Relaxed crystal structures

NbTe3 (Cmcm), relaxed in optB86b-vdW:
{"group": "Cmcm", "cell": {"a": 3.61, "b": 13.377, "c": 8.737}, "sites": [["Nb", "4c", 0, 0.2354, 0.25], ["Te", "4c", 0, 0.5748, 0.25], ["Te", "8f", 0, 0.148, 0.5646]]}

TaW7 (P4/mmm), relaxed in optB86b-vdW:
{"group": "P4/mmm", "cell": {"a": 4.495, "c": 6.362}, "sites": [["Ta", "1a", 0, 0, 0], ["W", "1b", 0, 0, 0.5], ["W", "1c", 0.5, 0.5, 0], ["W", "1d", 0.5, 0.5, 0.5], ["W", "4i", 0, 0.5, 0.2521]]}

TiW7 (P4/mmm), relaxed in optB86b-vdW:
{"group": "P4/mmm", "cell": {"a": 4.469, "c": 6.32}, "sites": [["Ti", "1a", 0, 0, 0], ["W", "1b", 0, 0, 0.5], ["W", "1c", 0.5, 0.5, 0], ["W", "1d", 0.5, 0.5, 0.5], ["W", "4i", 0, 0.5, 0.2501]]}

TiW7 (R-3m), relaxed in optB86b-vdW:
{"group": "R-3m", "cell": {"a": 4.473, "c": 21.873}, "sites": [["Ti", "3a", 0, 0, 0], ["W", "6c", 0, 0, 0.1256], ["W", "6c", 0, 0, 0.2508], ["W", "6c", 0, 0, 0.3755], ["W", "3b", 0, 0, 0.5]]}

Ta8Ir (I4/mmm), relaxed in optB86b-vdW:
{"group": "I4/mmm", "cell": {"a": 9.696, "c": 3.322}, "sites": [["Ta", "8h", 0.3352, 0.3352, 0], ["Ta", "8i", 0.332, 0, 0], ["Ir", "2a", 0, 0, 0]]}

Ta8Ir (R-3), relaxed in optB86b-vdW:
{"group": "R-3", "cell": {"a": 7.998, "c": 8.453}, "sites": [["Ir", "3a", 0, 0, 0], ["Ta", "6c", 0, 0, 0.3313], ["Ta", "18f", 0.3302, 0.3321, 0.1104]]}

PdIn4 (P4/nbm), relaxed in optB86b-vdW:
{"group": "P4/nbm", "origin": 2, "cell": {"a": 6.357, "c": 5.864}, "sites": [["Pd", "2a", 0.25, 0.25, 0], ["In", "8m", 0.0688, 0.9312, 0.2625]]}

ZrPd (Cmcm), relaxed in optB86b-vdW:
{"group": "Cmcm", "cell": {"a": 3.347, "b": 10.346, "c": 4.351}, "sites": [["Zr", "4c", 0, 0.1418, 0.25], ["Pd", "4c", 0, 0.4113, 0.25]]}

ZrW7 (P4/mmm), relaxed in optB86b-vdW:
{"group": "P4/mmm", "cell": {"a": 4.522, "c": 6.402}, "sites": [["Zr", "1a", 0, 0, 0], ["W", "1b", 0, 0, 0.5], ["W", "1c", 0.5, 0.5, 0], ["W", "1d", 0.5, 0.5, 0.5], ["W", "4i", 0, 0.5, 0.2556]]}
